Relaxed structures from a DFT study of interstitial H at the perfect screw dislocation in Ge (Fd-3m)

They can include metastable forms and reference structures, such as a clean host or a free molecule. Learned potentials proposed many of the starting structures, and made any amorphous part.

The defect in the dipole's cell (Ge576H, charge -1), relaxed in r2SCAN:
577
Lattice="21.2816 -19.7002 2.0054 20.7081 19.7002 -2.014 0 0 16.0607" pbc="T T T"
Ge 30.17 10.245 -1.019
Ge 27.836 9.473 -0.788
Ge 13.869 6.897 -0.655
Ge 13.876 9.353 -0.72
Ge 25.516 6.198 -0.561
Ge 16.191 10.203 -0.582
Ge 23.172 10.29 -0.573
Ge 25.484 13.597 -0.621
Ge 18.552 6.139 -0.487
Ge 20.865 6.985 -0.48
Ge 20.854 9.445 -0.525
Ge 16.191 12.663 -0.55
Ge 23.165 12.751 -0.52
Ge 18.505 13.507 -0.473
Ge 18.585 3.681 -0.339
Ge 18.484 15.966 -0.338
Ge 20.788 16.824 -0.317
Ge 20.728 19.28 -0.064
Ge 16.451 0.379 -0.028
Ge 23.237 0.436 -0.028
Ge 40.832 0.407 -0.011
Ge 14.192 -0.475 0.051
Ge 27.843 -0.395 0.054
Ge 5.839 0.473 0.08
Ge 30.07 0.534 0.309
Ge 25.745 -3.667 0.426
Ge 14.117 -2.939 0.374
Ge 5.714 2.921 0.371
Ge 36.073 3.624 0.387
Ge 33.76 2.756 0.507
Ge 28.064 -2.826 0.579
Ge 8.047 3.67 0.629
Ge 11.826 -6.299 0.741
Ge 11.838 -3.879 0.665
Ge 8.046 6.149 0.735
Ge 30.469 -6.98 0.885
Ge 31.346 6.967 0.855
Ge 31.356 9.429 0.937
Ge 30.464 -9.445 0.96
Ge 10.361 9.416 1.019
Ge 9.472 -6.992 1.075
Ge 10.361 6.949 1.097
Ge 32.8 -6.217 1.232
Ge 28.987 3.846 1.238
Ge 28.992 6.271 1.187
Ge 12.703 10.176 1.246
Ge 32.807 -3.759 1.318
Ge 26.667 10.31 1.259
Ge 26.67 12.771 1.332
Ge 7.065 -2.774 1.434
Ge 12.754 2.799 1.409
Ge 15.052 6.105 1.404
Ge 17.362 9.401 1.445
Ge 24.345 9.479 1.418
Ge 15.02 13.475 1.448
Ge 22.034 6.173 1.538
Ge 17.371 6.942 1.496
Ge 24.348 7.019 1.452
Ge 19.679 10.245 1.485
Ge 19.669 12.703 1.53
Ge 21.982 13.549 1.516
Ge 4.748 -3.636 1.553
Ge 35.124 -2.946 1.583
Ge 26.706 2.921 1.586
Ge 15.072 3.644 1.556
Ge 10.757 -0.568 1.672
Ge 19.755 2.859 1.707
Ge 22.059 3.713 1.678
Ge 21.951 16.006 1.662
Ge 35.081 -0.49 1.869
Ge 24.381 -0.394 2.018
Ge 2.299 0.441 1.982
Ge 12.973 0.37 1.967
Ge 19.823 0.405 2.007
Ge 37.372 0.373 1.976
Ge 26.644 0.461 1.966
Ge 17.529 -0.454 2.051
Ge 6.975 -0.34 2.112
Ge 20.045 -16.838 2.262
Ge 22.348 -15.982 2.29
Ge 22.236 -3.697 2.315
Ge 17.593 -2.911 2.286
Ge 37.271 2.824 2.336
Ge 22.322 -13.524 2.429
Ge 19.955 -7 2.442
Ge 15.287 -3.756 2.386
Ge 24.542 -2.842 2.365
Ge 4.544 3.743 2.386
Ge 17.656 -12.764 2.469
Ge 24.636 -12.683 2.51
Ge 17.647 -10.303 2.524
Ge 24.634 -10.223 2.546
Ge 19.965 -9.46 2.483
Ge 15.299 -6.214 2.522
Ge 22.269 -6.155 2.456
Ge 15.336 -13.608 2.557
Ge 26.957 -6.922 2.628
Ge 10.627 -2.893 2.611
Ge 32.553 3.653 2.63
Ge 12.983 -9.499 2.727
Ge 26.951 -9.38 2.69
Ge 12.987 -7.048 2.736
Ge 29.312 -3.654 2.704
Ge 29.296 -6.127 2.824
Ge 9.2 3.007 2.764
Ge 32.544 6.12 2.785
Ge 30.102 0.599 2.921
Ge 9.104 0.596 3.047
Ge 30.173 10.271 3.002
Ge 33.993 -7.077 3.245
Ge 8.299 -6.129 3.153
Ge 30.199 3.018 3.161
Ge 11.549 6.114 3.177
Ge 27.823 7.066 3.232
Ge 27.832 9.511 3.241
Ge 8.316 -3.655 3.278
Ge 31.652 -2.949 3.308
Ge 11.552 3.643 3.319
Ge 13.865 9.394 3.31
Ge 13.874 6.93 3.372
Ge 16.19 10.213 3.438
Ge 23.171 10.282 3.443
Ge 25.484 13.578 3.39
Ge 18.545 6.132 3.53
Ge 25.517 6.208 3.453
Ge 20.86 6.979 3.536
Ge 20.853 9.438 3.49
Ge 16.181 12.672 3.472
Ge 23.164 12.741 3.495
Ge 18.496 13.516 3.547
Ge 36.289 -3.767 3.587
Ge 3.547 -2.837 3.628
Ge 16.263 2.818 3.624
Ge 25.531 3.748 3.583
Ge 38.595 -2.915 3.692
Ge 23.23 2.897 3.706
Ge 18.575 3.672 3.676
Ge 18.469 15.977 3.686
Ge 20.775 16.827 3.707
Ge 38.57 -0.456 3.936
Ge 27.984 -0.323 3.922
Ge 3.381 -0.392 3.983
Ge 21.011 -0.417 4.036
Ge 16.304 0.372 4.002
Ge 23.295 0.444 4.011
Ge 34.037 0.381 3.953
Ge 40.86 0.403 3.989
Ge 20.7 19.281 3.993
Ge 31.843 -0.616 4.117
Ge 13.987 -0.489 4.106
Ge 5.639 0.46 4.065
Ge 23.522 -16.806 4.272
Ge 18.871 -16.024 4.307
Ge 18.769 -3.729 4.31
Ge 21.075 -2.873 4.292
Ge 21.153 -12.716 4.448
Ge 18.792 -6.187 4.443
Ge 25.753 -3.633 4.435
Ge 14.113 -2.937 4.391
Ge 5.713 2.923 4.389
Ge 36.083 3.649 4.406
Ge 18.838 -13.564 4.454
Ge 25.808 -13.5 4.521
Ge 21.144 -10.255 4.493
Ge 16.481 -9.486 4.548
Ge 23.463 -9.412 4.538
Ge 16.478 -7.027 4.517
Ge 23.458 -6.949 4.489
Ge 33.769 2.806 4.528
Ge 14.167 -12.784 4.612
Ge 25.778 -6.103 4.589
Ge 11.78 -3.686 4.642
Ge 28.072 -2.768 4.557
Ge 28.129 -12.685 4.698
Ge 14.166 -10.329 4.684
Ge 28.129 -10.227 4.715
Ge 11.781 -6.165 4.743
Ge 7.992 3.861 4.686
Ge 8.001 6.282 4.766
Ge 30.466 -6.983 4.904
Ge 31.358 6.968 4.86
Ge 31.358 9.429 4.946
Ge 30.458 -9.444 4.972
Ge 10.362 9.436 5.036
Ge 9.467 -6.965 5.101
Ge 10.355 6.973 5.105
Ge 32.825 -6.305 5.227
Ge 28.991 3.8 5.205
Ge 29.014 6.24 5.18
Ge 32.831 -3.888 5.3
Ge 12.691 10.219 5.289
Ge 26.661 10.311 5.292
Ge 7.076 -2.816 5.417
Ge 15.05 6.089 5.418
Ge 24.343 9.474 5.435
Ge 26.659 12.768 5.362
Ge 12.764 2.759 5.456
Ge 17.369 6.937 5.513
Ge 24.348 7.015 5.47
Ge 17.363 9.4 5.46
Ge 19.682 10.244 5.499
Ge 19.673 12.704 5.541
Ge 15.01 13.491 5.472
Ge 21.99 13.552 5.529
Ge 4.757 -3.661 5.561
Ge 35.111 -2.943 5.588
Ge 26.71 2.932 5.591
Ge 15.081 3.622 5.576
Ge 22.034 6.172 5.552
Ge 9.073 0.55 5.69
Ge 19.755 2.859 5.718
Ge 22.06 3.714 5.693
Ge 21.96 16.012 5.672
Ge 35.202 -0.478 5.899
Ge 17.543 -0.455 6.01
Ge 6.858 -0.388 5.978
Ge 24.532 -0.37 6.024
Ge 19.828 0.405 5.987
Ge 37.457 0.375 5.992
Ge 26.857 0.486 5.965
Ge 12.852 0.325 6.134
Ge 2.291 0.437 6.057
Ge 20.049 -16.843 6.277
Ge 22.354 -15.991 6.304
Ge 22.264 -3.678 6.334
Ge 17.591 -2.909 6.291
Ge 37.275 2.818 6.348
Ge 22.328 -13.531 6.444
Ge 15.286 -3.758 6.404
Ge 24.579 -2.82 6.392
Ge 4.541 3.742 6.399
Ge 17.663 -12.75 6.486
Ge 24.642 -12.687 6.526
Ge 17.655 -10.29 6.541
Ge 19.973 -9.447 6.501
Ge 19.967 -6.987 6.461
Ge 15.303 -6.215 6.529
Ge 22.285 -6.139 6.474
Ge 15.346 -13.59 6.582
Ge 24.635 -10.228 6.562
Ge 26.953 -6.945 6.638
Ge 31.767 -0.64 6.636
Ge 9.202 2.875 6.631
Ge 32.533 3.673 6.65
Ge 12.981 -9.489 6.709
Ge 26.959 -9.411 6.699
Ge 12.981 -7.031 6.699
Ge 29.264 -3.653 6.69
Ge 29.274 -6.124 6.835
Ge 10.628 -3.021 6.777
Ge 32.539 6.135 6.803
Ge 30.173 10.248 7.018
Ge 10.725 -0.612 7.066
Ge 8.279 -6.128 7.182
Ge 31.61 -3.001 7.2
Ge 30.17 3.051 7.155
Ge 11.528 6.111 7.182
Ge 27.838 7.021 7.246
Ge 33.967 -7.02 7.313
Ge 8.278 -3.659 7.327
Ge 11.512 3.636 7.301
Ge 13.87 9.365 7.31
Ge 27.839 9.473 7.252
Ge 13.866 6.906 7.375
Ge 16.187 10.211 7.449
Ge 25.489 13.59 7.418
Ge 18.555 6.138 7.545
Ge 25.522 6.197 7.466
Ge 20.858 9.443 7.507
Ge 23.176 10.286 7.461
Ge 16.182 12.672 7.482
Ge 23.168 12.748 7.512
Ge 36.266 -3.752 7.605
Ge 3.567 -2.84 7.633
Ge 16.284 2.823 7.649
Ge 25.542 3.741 7.607
Ge 20.87 6.983 7.553
Ge 18.499 13.511 7.557
Ge 38.573 -2.907 7.719
Ge 30.117 0.705 7.709
Ge 23.235 2.893 7.716
Ge 18.588 3.68 7.693
Ge 18.471 15.97 7.692
Ge 20.779 16.825 7.714
Ge 33.812 0.307 7.81
Ge 38.515 -0.454 8.006
Ge 3.523 -0.391 8.006
Ge 20.999 -0.417 8.027
Ge 16.451 0.378 8.004
Ge 23.306 0.438 7.984
Ge 40.802 0.404 8.033
Ge 20.714 19.28 7.97
Ge 14.193 -0.475 8.083
Ge 27.946 -0.333 8.112
Ge 5.841 0.473 8.114
Ge 23.515 -16.804 8.3
Ge 18.871 -16.02 8.32
Ge 18.765 -3.722 8.32
Ge 21.073 -2.871 8.301
Ge 14.117 -2.939 8.406
Ge 5.715 2.922 8.403
Ge 36.043 3.612 8.407
Ge 18.84 -13.562 8.467
Ge 25.81 -13.499 8.546
Ge 21.154 -12.715 8.459
Ge 21.148 -10.255 8.507
Ge 16.471 -7.024 8.533
Ge 23.465 -6.946 8.506
Ge 18.786 -6.181 8.457
Ge 25.788 -3.631 8.461
Ge 33.718 2.738 8.519
Ge 14.158 -12.759 8.627
Ge 16.478 -9.482 8.564
Ge 23.466 -9.409 8.553
Ge 25.787 -6.101 8.604
Ge 28.119 -2.782 8.625
Ge 14.152 -10.295 8.695
Ge 11.838 -3.877 8.697
Ge 8.047 3.673 8.66
Ge 28.123 -12.66 8.765
Ge 28.126 -10.206 8.762
Ge 11.827 -6.297 8.774
Ge 8.046 6.153 8.765
Ge 30.453 -6.953 8.922
Ge 31.353 6.954 8.892
Ge 30.46 -9.424 8.991
H 30.922 0.84 9.027
Ge 10.358 9.426 9.046
Ge 31.358 9.418 8.971
Ge 9.473 -6.991 9.108
Ge 10.36 6.957 9.124
Ge 29.01 6.219 9.225
Ge 32.762 -6.13 9.262
Ge 29.023 3.783 9.286
Ge 12.694 10.205 9.265
Ge 26.677 10.288 9.308
Ge 32.739 -3.637 9.38
Ge 12.754 2.798 9.438
Ge 15.052 6.104 9.429
Ge 26.675 12.756 9.372
Ge 7.067 -2.776 9.465
Ge 17.371 6.943 9.524
Ge 24.358 7.011 9.487
Ge 17.362 9.403 9.471
Ge 24.35 9.47 9.45
Ge 19.679 10.245 9.513
Ge 15.007 13.493 9.476
Ge 21.982 13.547 9.544
Ge 4.751 -3.642 9.588
Ge 35.087 -2.929 9.616
Ge 26.717 2.917 9.616
Ge 15.073 3.643 9.583
Ge 22.042 6.168 9.568
Ge 19.668 12.703 9.556
Ge 10.757 -0.569 9.706
Ge 19.764 2.857 9.736
Ge 22.071 3.708 9.71
Ge 21.95 16.005 9.687
Ge 34.915 -0.483 9.898
Ge 24.443 -0.384 10.042
Ge 2.29 0.44 10.014
Ge 12.973 0.369 9.997
Ge 19.845 0.403 10.023
Ge 37.255 0.371 10.008
Ge 17.544 -0.454 10.073
Ge 6.979 -0.341 10.143
Ge 26.723 0.47 10.061
Ge 20.035 -16.84 10.298
Ge 22.342 -15.984 10.323
Ge 22.252 -3.692 10.344
Ge 17.598 -2.912 10.313
Ge 15.29 -3.757 10.415
Ge 24.56 -2.836 10.398
Ge 37.233 2.821 10.368
Ge 4.542 3.742 10.416
Ge 22.319 -13.524 10.461
Ge 17.648 -12.77 10.499
Ge 24.634 -12.682 10.54
Ge 19.964 -9.461 10.514
Ge 19.958 -6.999 10.471
Ge 22.274 -6.152 10.487
Ge 15.324 -13.616 10.584
Ge 17.645 -10.307 10.554
Ge 24.635 -10.22 10.578
Ge 15.301 -6.215 10.552
Ge 10.627 -2.895 10.643
Ge 26.952 -9.371 10.721
Ge 26.96 -6.91 10.664
Ge 32.495 3.574 10.672
Ge 12.983 -9.503 10.758
Ge 12.988 -7.052 10.768
Ge 29.321 -3.613 10.773
Ge 9.202 3.007 10.794
Ge 32.526 6.057 10.816
Ge 29.293 -6.094 10.869
Ge 30.175 10.255 11.037
Ge 30.03 0.325 11.072
Ge 9.107 0.597 11.078
Ge 8.3 -6.133 11.188
Ge 30.166 2.794 11.203
Ge 11.549 6.115 11.203
Ge 33.972 -7.038 11.263
Ge 8.316 -3.658 11.31
Ge 11.553 3.644 11.347
Ge 27.852 6.995 11.292
Ge 13.865 9.396 11.323
Ge 27.847 9.46 11.286
Ge 31.624 -2.825 11.448
Ge 13.874 6.931 11.392
Ge 25.484 13.577 11.419
Ge 25.524 6.195 11.491
Ge 20.853 9.436 11.518
Ge 16.189 10.217 11.461
Ge 23.171 10.279 11.473
Ge 16.18 12.676 11.492
Ge 23.164 12.739 11.522
Ge 36.269 -3.748 11.62
Ge 25.546 3.738 11.624
Ge 18.546 6.13 11.556
Ge 20.863 6.976 11.564
Ge 18.495 13.518 11.57
Ge 38.58 -2.909 11.72
Ge 3.546 -2.837 11.655
Ge 16.265 2.816 11.651
Ge 23.24 2.891 11.741
Ge 18.577 3.67 11.702
Ge 18.471 15.978 11.705
Ge 20.777 16.828 11.73
Ge 3.383 -0.392 12.007
Ge 38.516 -0.45 11.953
Ge 16.311 0.37 12.024
Ge 23.302 0.435 12.027
Ge 40.824 0.402 12.01
Ge 20.699 19.283 12.002
Ge 13.992 -0.491 12.132
Ge 21.015 -0.422 12.057
Ge 27.944 -0.332 12.128
Ge 33.902 0.346 12.07
Ge 5.64 0.459 12.092
Ge 23.519 -16.807 12.302
Ge 18.844 -16.033 12.337
Ge 18.767 -3.734 12.338
Ge 21.074 -2.878 12.317
Ge 14.114 -2.941 12.419
Ge 5.713 2.923 12.418
Ge 36.051 3.637 12.446
Ge 18.825 -13.572 12.484
Ge 21.142 -12.725 12.478
Ge 21.135 -10.265 12.524
Ge 16.473 -7.037 12.547
Ge 23.446 -6.963 12.522
Ge 18.788 -6.193 12.472
Ge 25.739 -3.658 12.479
Ge 25.806 -13.501 12.551
Ge 14.145 -12.813 12.643
Ge 16.471 -9.499 12.578
Ge 23.453 -9.423 12.569
Ge 25.762 -6.119 12.625
Ge 28.038 -2.783 12.628
Ge 31.692 -0.542 12.563
Ge 33.735 2.783 12.583
Ge 28.128 -12.685 12.727
Ge 14.155 -10.352 12.714
Ge 28.13 -10.227 12.744
Ge 11.78 -3.692 12.673
Ge 7.991 3.859 12.715
Ge 11.781 -6.172 12.775
Ge 8.001 6.279 12.795
Ge 30.469 -6.982 12.935
Ge 31.345 6.923 12.893
Ge 30.458 -9.443 13.003
Ge 31.353 9.396 12.979
Ge 9.467 -6.977 13.134
Ge 10.356 6.967 13.133
Ge 10.366 9.427 13.063
Ge 32.826 -6.3 13.271
Ge 32.837 -3.882 13.346
Ge 29.044 3.62 13.306
Ge 29.031 6.109 13.252
Ge 12.701 10.194 13.313
Ge 26.661 10.306 13.314
Ge 7.075 -2.817 13.446
Ge 15.049 6.09 13.442
Ge 26.658 12.765 13.387
Ge 12.764 2.76 13.484
Ge 17.369 6.937 13.539
Ge 24.347 7.012 13.501
Ge 17.362 9.399 13.484
Ge 24.343 9.471 13.465
Ge 19.68 10.244 13.525
Ge 15.021 13.481 13.501
Ge 4.756 -3.662 13.588
Ge 35.11 -2.939 13.642
Ge 26.703 2.902 13.646
Ge 15.08 3.622 13.601
Ge 22.033 6.171 13.582
Ge 19.672 12.705 13.566
Ge 21.989 13.552 13.555
Ge 9.074 0.55 13.718
Ge 19.753 2.858 13.747
Ge 22.059 3.711 13.721
Ge 21.961 16.013 13.697
Ge 17.54 -0.458 14.036
Ge 35.18 -0.473 13.956
Ge 6.858 -0.388 14.006
Ge 19.824 0.402 14.008
Ge 37.44 0.373 14.034
Ge 26.722 0.457 14.049
Ge 24.437 -0.397 14.092
Ge 2.29 0.439 14.075
Ge 12.855 0.325 14.16
Ge 20.036 -16.844 14.303
Ge 22.345 -15.995 14.33
Ge 17.588 -2.913 14.318
Ge 15.284 -3.764 14.433
Ge 22.238 -3.696 14.367
Ge 24.545 -2.845 14.423
Ge 37.272 2.818 14.377
Ge 4.539 3.74 14.427
Ge 22.323 -13.535 14.472
Ge 17.65 -12.761 14.518
Ge 19.963 -9.458 14.532
Ge 19.954 -6.999 14.492
Ge 22.268 -6.155 14.505
Ge 15.332 -13.604 14.615
Ge 24.638 -12.693 14.555
Ge 17.645 -10.301 14.571
Ge 24.63 -10.235 14.591
Ge 15.298 -6.223 14.558
Ge 12.973 -9.508 14.74
Ge 26.956 -9.42 14.73
Ge 12.977 -7.046 14.73
Ge 26.95 -6.956 14.669
Ge 29.271 -3.675 14.736
Ge 9.202 2.873 14.661
Ge 32.5 3.615 14.716
Ge 10.628 -3.023 14.806
Ge 32.518 6.093 14.842
Ge 29.276 -6.142 14.872
Ge 31.786 -0.654 15.119
Ge 10.727 -0.613 15.092
Ge 8.278 -6.13 15.21
Ge 11.529 6.107 15.212
Ge 33.988 -7.056 15.329
Ge 31.635 -3.067 15.293
Ge 11.512 3.634 15.331
Ge 27.831 7.02 15.254
Ge 8.277 -3.66 15.357
Ge 30.183 2.841 15.356
Ge 36.292 -3.762 15.632
Ge 25.53 3.741 15.638
Ge 38.595 -2.912 15.746
Ge 3.566 -2.836 15.659
Ge 16.28 2.825 15.678
Ge 23.223 2.892 15.751
Ge 38.559 -0.457 16.015
Ge 3.521 -0.388 16.028
Ge 33.901 0.314 15.957
Ge 20.95 -0.423 16.071
Ge 23.513 -16.804 16.324
Ge 18.867 -16.023 16.35
Ge 21.055 -2.878 16.333
Ge 18.752 -3.729 16.353
Ge 18.837 -13.565 16.496
Ge 21.151 -12.721 16.489
Ge 21.141 -10.263 16.536
Ge 23.449 -6.963 16.536
Ge 18.776 -6.189 16.488
Ge 25.809 -13.502 16.575
Ge 16.468 -9.494 16.595
Ge 23.458 -9.421 16.583
Ge 16.462 -7.034 16.565
Ge 25.77 -6.129 16.633
Ge 14.141 -12.785 16.663
Ge 14.141 -10.315 16.728
Ge 28.122 -12.667 16.795
Ge 28.126 -10.215 16.791
